Relaxed structures: amorphous Nb55Hf45 oxide

A learned potential made each cell by melting and quenching, and DFT then relaxed it at 0 K.

A cell of the glass, with its volume free (Hf13Nb18O71), relaxed in r2SCAN+rVV10:
102
Lattice="11.1046 0 0 0 11.1046 0 0 0 11.1046" pbc="T T T"
O 6.535 0.06 0.235
O 0.923 1.62 0.153
O 8.244 5.163 0.319
O 0.928 9.639 0.416
O 3.563 9.919 0.618
O 0.495 5.923 0.823
O 5.222 2.25 0.986
O 9.844 7.73 0.97
Nb 0.789 7.818 0.985
O 2.561 4.02 1.053
O 9.063 1.483 1.238
Nb 8.856 3.534 1.174
Nb 4.373 4.034 1.178
O 7.565 7.939 1.257
O 5.576 5.448 1.641
O 2.933 1.207 1.753
O 8.975 10.215 1.787
Hf 1.261 2.644 1.947
O 2.425 7.606 1.925
O 10.559 3.547 1.966
O 5.065 8.043 2.186
Nb 3.527 9.129 2.214
Nb 6.481 6.862 2.412
Nb 4.577 1.316 2.681
O 7.805 3.548 2.657
Nb 9.151 8.51 2.669
O 0.44 0.962 2.798
O 0.028 8.417 2.79
Nb 9.783 0.679 2.937
O 4.424 3.274 3.005
O 8.412 6.402 3.074
O 4.565 10.589 3.235
O 6.462 1.348 3.548
O 2.146 9.727 3.495
O 7.247 8.669 3.588
O 1.857 3.219 3.867
O 3.474 5.369 3.921
O 9.956 10.222 4.084
O 9.189 1.889 4.165
O 5.784 6.521 4.271
O 3.73 1.514 4.486
Nb 7.344 2.522 4.649
O 9.609 7.971 4.66
Nb 0.501 9.217 4.675
Nb 3.357 3.704 4.797
O 10.914 5.523 4.763
Nb 9.153 5.957 4.812
O 1.561 7.529 4.809
O 4.263 8.765 4.891
Hf 3.289 10.715 5.038
O 5.739 3.505 5.173
Nb 6.225 8.446 5.152
O 8.073 4.439 5.299
Hf 3.511 6.816 5.326
O 1.351 10.6 5.601
O 7.631 7.008 5.82
O 1.996 5.217 5.988
Hf 6.289 5.301 6.072
O 7.192 9.493 6.243
O 7.68 1.647 6.314
O 4.281 5.129 6.337
Nb 0.566 6.579 6.347
O 11.096 8.496 6.538
O 5.337 7.284 6.61
O 9.766 6.412 6.764
O 3.994 11.019 6.844
O 3.098 2.972 6.863
Hf 8.923 8.413 6.877
O 2.525 7.597 7.062
O 9.389 10.4 7.256
O 10.162 2.243 7.641
Nb 8.827 0.947 7.77
Hf 2.767 4.823 7.861
Hf 3.658 1.397 8.038
O 6.626 5.218 8.06
O 0.945 5.932 8.11
O 7.754 7.911 8.463
O 5.447 2.248 8.556
Hf 5.746 7.267 8.614
O 3.925 6.185 8.838
O 1.828 1.15 8.885
Nb 2.757 8.114 8.896
O 7.433 0.666 9.131
O 4.535 8.696 9.18
O 2.091 9.771 9.172
O 1.642 3.879 9.286
Hf 0.195 2.251 9.385
O 9.871 0.788 9.654
O 9.823 6.579 9.672
Hf 6.845 4.62 9.983
O 4.065 0.777 10.062
Hf 0.326 5.379 10.066
O 1.653 7.307 10.243
Nb 5.872 1.467 10.272
O 10.289 3.753 10.339
O 6.609 6.653 10.341
O 8.826 9.293 10.282
O 4.986 4.184 10.485
Nb 8.475 7.505 10.519
Hf 2.15 0.033 10.736
O 7.421 2.825 10.713
Hf 8.517 0.018 10.944
